Relaxed structures: Cmc21 MoP2(021) on F-43m CdTe(110)

5 cells of MoP2(021) on 4 of CdTe(110), with [31-2] along [1-10]; the film is strained by +4.6% and −2.6% in the plane and −0.2% along its normal. The learned potential PET-MAD placed the film on the substrate, for up to three pairs of terminations. DFT then relaxed up to 6 Å on each side of the interface, with the rest of the substrate held and the rest of the film rigid, and the same atoms of each slab alone.

The interface (40 Cd, 40 Mo, 80 P and 40 Te atoms), relaxed in r2SCAN+rVV10:
200
Lattice="9.2304 0 0 0 13.0538 0 0 0 50.4" pbc="T T F"
Te 4.613 5.041 6.993
Te 9.228 5.041 6.993
Te 4.613 11.568 6.993
Te 9.228 11.568 6.993
Cd 2.304 3.733 7.799
Cd 6.919 3.733 7.799
Cd 2.304 10.26 7.799
Cd 6.919 10.26 7.799
Cd 4.614 6.459 9.413
Cd 9.229 6.459 9.413
Cd 4.614 12.986 9.413
Cd 9.229 12.986 9.413
Te 2.305 1.579 9.541
Te 6.92 1.579 9.541
Te 2.305 8.106 9.541
Te 6.92 8.106 9.541
Cd 2.308 3.264 11.804
Cd 6.923 3.264 11.804
Te 0 4.895 11.804
Te 4.615 4.895 11.804
Cd 2.308 9.79 11.804
Cd 6.923 9.79 11.804
Te 0 11.422 11.804
Te 4.615 11.422 11.804
Cd 0 0 14.111
Cd 4.615 0 14.111
Te 2.308 1.632 14.111
Te 6.923 1.632 14.111
Cd 0 6.527 14.111
Cd 4.615 6.527 14.111
Te 2.308 8.159 14.111
Te 6.923 8.159 14.111
Cd 2.308 3.264 16.419
Cd 6.923 3.264 16.419
Te 0 4.895 16.419
Te 4.615 4.895 16.419
Cd 2.308 9.79 16.419
Cd 6.923 9.79 16.419
Te 0 11.422 16.419
Te 4.615 11.422 16.419
Cd 0 0 18.726
Cd 4.615 0 18.726
Te 2.308 1.632 18.726
Te 6.923 1.632 18.726
Cd 0 6.527 18.726
Cd 4.615 6.527 18.726
Te 2.308 8.159 18.726
Te 6.923 8.159 18.726
Cd 2.308 3.264 21.034
Cd 6.923 3.264 21.034
Te 0 4.895 21.034
Te 4.615 4.895 21.034
Cd 2.308 9.79 21.034
Cd 6.923 9.79 21.034
Te 0 11.422 21.034
Te 4.615 11.422 21.034
Cd 0 0 23.342
Cd 4.615 0 23.342
Te 2.308 1.632 23.342
Te 6.923 1.632 23.342
Cd 0 6.527 23.342
Cd 4.615 6.527 23.342
Te 2.308 8.159 23.342
Te 6.923 8.159 23.342
Cd 7.013 3.423 25.479
Te 0.139 4.848 25.541
Te 4.554 4.865 25.583
Cd 2.163 9.951 25.552
Te 4.626 11.344 25.638
Cd 2.327 3.12 25.705
Te 9.012 11.475 25.709
Cd 6.82 9.484 25.92
Cd 3.793 6.826 27.474
Te 1.44 8.501 27.923
Te 6.666 2.186 28.005
Cd 4.845 12.93 27.963
Te 2.747 1.795 28.148
Cd 9.137 5.948 28.085
Te 6.712 7.481 28.089
Cd 0.89 12.316 28.214
P 0.41 3.488 29.553
P 6.073 11.274 29.595
P 7.94 0.779 29.704
P 2.438 5.894 29.661
P 4.223 8.709 29.658
Mo 0.995 1.262 30.335
Mo 4.78 6.486 30.311
Mo 2.811 3.676 30.363
Mo 6.535 9.059 30.375
Mo 8.38 11.629 30.373
Mo 2.018 8.108 30.821
Mo 5.699 0.248 30.926
Mo 7.52 2.875 30.886
Mo 0.185 5.47 30.903
Mo 3.864 10.752 30.893
P 4.984 2.626 31.027
P 6.887 5.276 31.008
P 8.702 7.865 30.989
P 1.312 10.473 31.023
P 3.13 0.025 31.063
P 3.743 5.167 32.147
P 1.839 2.569 32.231
P 5.553 7.815 32.198
P 7.425 10.386 32.235
P 0.016 12.997 32.199
P 1.899 6.287 32.446
P 3.698 8.896 32.436
P 7.411 1.056 32.48
P 0 3.648 32.481
P 5.571 11.468 32.474
P 5.004 2.58 33.204
P 6.842 5.196 33.189
P 8.715 7.802 33.179
P 1.317 10.409 33.205
P 3.153 13.03 33.229
Mo 5.564 0.35 34.035
Mo 7.405 2.962 34.025
Mo 0.021 5.571 34.023
Mo 1.877 8.172 34.023
Mo 3.714 10.788 34.032
Mo 2.807 2.042 34.491
Mo 4.669 4.648 34.467
Mo 6.511 7.26 34.478
Mo 8.362 9.866 34.479
Mo 0.968 12.481 34.483
P 0.274 1.766 34.814
P 2.128 4.388 34.803
P 3.976 6.989 34.802
P 5.817 9.595 34.806
P 7.663 12.207 34.807
P 6.398 1.725 35.928
P 8.245 4.336 35.928
P 0.86 6.946 35.928
P 2.706 9.557 35.928
P 4.552 12.168 35.928
P 2.691 0.221 36.123
P 4.537 2.831 36.123
P 6.383 5.442 36.123
P 8.229 8.053 36.123
P 0.845 10.664 36.123
P 0.29 1.72 36.962
P 2.136 4.33 36.962
P 3.982 6.941 36.962
P 5.828 9.552 36.962
P 7.674 12.162 36.962
Mo 2.713 2.083 37.727
Mo 4.559 4.694 37.727
Mo 6.405 7.304 37.727
Mo 8.251 9.915 37.727
Mo 0.867 12.526 37.727
Mo 7.328 1.188 38.195
Mo 9.174 3.798 38.195
Mo 1.79 6.409 38.195
Mo 3.636 9.02 38.195
Mo 5.482 11.631 38.195
P 4.794 0.898 38.52
P 6.64 3.509 38.52
P 8.486 6.12 38.52
P 1.102 8.73 38.52
P 2.948 11.341 38.52
P 1.681 0.879 39.63
P 3.527 3.49 39.63
P 5.373 6.101 39.63
P 7.219 8.712 39.63
P 9.065 11.322 39.63
P 9.049 1.965 39.879
P 1.665 4.575 39.879
P 3.511 7.186 39.879
P 5.357 9.797 39.879
P 7.203 12.408 39.879
P 4.824 0.863 40.659
P 6.671 3.473 40.659
P 8.517 6.084 40.659
P 1.132 8.695 40.659
P 2.978 11.306 40.659
Mo 7.251 1.241 41.467
Mo 9.097 3.852 41.467
Mo 1.713 6.463 41.467
Mo 3.559 9.073 41.467
Mo 5.405 11.684 41.467
Mo 2.627 0.333 41.866
Mo 4.473 2.943 41.866
Mo 6.319 5.554 41.866
Mo 8.165 8.165 41.866
Mo 0.78 10.776 41.866
P 0.153 0.046 42.111
P 1.999 2.656 42.111
P 3.845 5.267 42.111
P 5.691 7.878 42.111
P 7.537 10.489 42.111
P 4.515 0.943 43.313
P 6.361 3.554 43.313
P 8.207 6.165 43.313
P 0.822 8.775 43.313
P 2.668 11.386 43.313
P 8.233 2.482 43.441
P 0.848 5.093 43.441
P 2.695 7.704 43.441
P 4.541 10.315 43.441
P 6.387 12.925 43.441

The strained slab of Cmc21 MoP2(021) alone (40 Mo and 80 P atoms), relaxed in r2SCAN+rVV10:
120
Lattice="9.2304 0 0 0 13.0538 0 0 0 26.88" pbc="T T F"
P 7.81 0.672 6.502
P 0.426 3.283 6.502
P 2.272 5.893 6.502
P 4.118 8.504 6.502
P 5.964 11.115 6.502
Mo 0.898 1.086 7.306
Mo 2.744 3.697 7.306
Mo 4.59 6.308 7.306
Mo 6.436 8.919 7.306
Mo 8.282 11.53 7.306
Mo 5.621 0.156 7.776
Mo 7.467 2.767 7.776
Mo 0.083 5.378 7.776
Mo 1.929 7.988 7.776
Mo 3.775 10.599 7.776
P 4.924 2.56 7.854
P 6.771 5.171 7.854
P 8.617 7.782 7.854
P 1.232 10.393 7.854
P 3.078 13.003 7.854
P 1.775 2.451 9.12
P 3.621 5.062 9.12
P 5.467 7.673 9.12
P 7.313 10.283 9.12
P 9.159 12.894 9.12
P 7.323 0.931 9.341
P 9.169 3.542 9.341
P 1.785 6.153 9.341
P 3.631 8.764 9.341
P 5.477 11.374 9.341
P 4.931 2.472 10.056
P 6.777 5.083 10.056
P 8.623 7.694 10.056
P 1.239 10.304 10.056
P 3.085 12.915 10.056
Mo 5.479 0.238 10.893
Mo 7.325 2.849 10.893
Mo 9.171 5.46 10.893
Mo 1.787 8.07 10.893
Mo 3.633 10.681 10.893
Mo 2.739 1.923 11.36
Mo 4.585 4.533 11.36
Mo 6.432 7.144 11.36
Mo 8.278 9.755 11.36
Mo 0.893 12.366 11.36
P 0.2 1.652 11.685
P 2.046 4.263 11.685
P 3.893 6.874 11.685
P 5.739 9.485 11.685
P 7.585 12.095 11.685
P 6.322 1.612 12.803
P 8.168 4.223 12.803
P 0.784 6.834 12.803
P 2.63 9.444 12.803
P 4.476 12.055 12.803
P 2.614 0.108 12.998
P 4.46 2.719 12.998
P 6.307 5.33 12.998
P 8.153 7.94 12.998
P 0.768 10.551 12.998
P 0.213 1.607 13.837
P 2.059 4.218 13.837
P 3.906 6.828 13.837
P 5.752 9.439 13.837
P 7.598 12.05 13.837
Mo 2.636 1.97 14.602
Mo 4.482 4.581 14.602
Mo 6.329 7.192 14.602
Mo 8.175 9.803 14.602
Mo 0.79 12.413 14.602
Mo 7.252 1.075 15.069
Mo 9.098 3.686 15.069
Mo 1.714 6.296 15.069
Mo 3.56 8.907 15.069
Mo 5.406 11.518 15.069
P 4.718 0.785 15.395
P 6.564 3.396 15.395
P 8.41 6.007 15.395
P 1.026 8.618 15.395
P 2.872 11.228 15.395
P 1.604 0.767 16.505
P 3.45 3.377 16.505
P 5.296 5.988 16.505
P 7.143 8.599 16.505
P 8.989 11.21 16.505
P 8.973 1.852 16.754
P 1.588 4.463 16.754
P 3.434 7.073 16.754
P 5.28 9.684 16.754
P 7.127 12.295 16.754
P 4.748 0.75 17.534
P 6.594 3.361 17.534
P 8.441 5.971 17.534
P 1.056 8.582 17.534
P 2.902 11.193 17.534
Mo 7.175 1.129 18.342
Mo 9.021 3.739 18.342
Mo 1.637 6.35 18.342
Mo 3.483 8.961 18.342
Mo 5.329 11.572 18.342
Mo 2.55 0.22 18.741
Mo 4.396 2.831 18.741
Mo 6.243 5.441 18.741
Mo 8.089 8.052 18.741
Mo 0.704 10.663 18.741
P 1.923 2.544 18.986
P 3.769 5.155 18.986
P 5.615 7.765 18.986
P 7.461 10.376 18.986
P 0.077 12.987 18.986
P 4.438 0.831 20.188
P 6.285 3.441 20.188
P 8.131 6.052 20.188
P 0.746 8.663 20.188
P 2.592 11.274 20.188
P 8.157 2.369 20.316
P 0.772 4.98 20.316
P 2.618 7.591 20.316
P 4.464 10.202 20.316
P 6.311 12.813 20.316
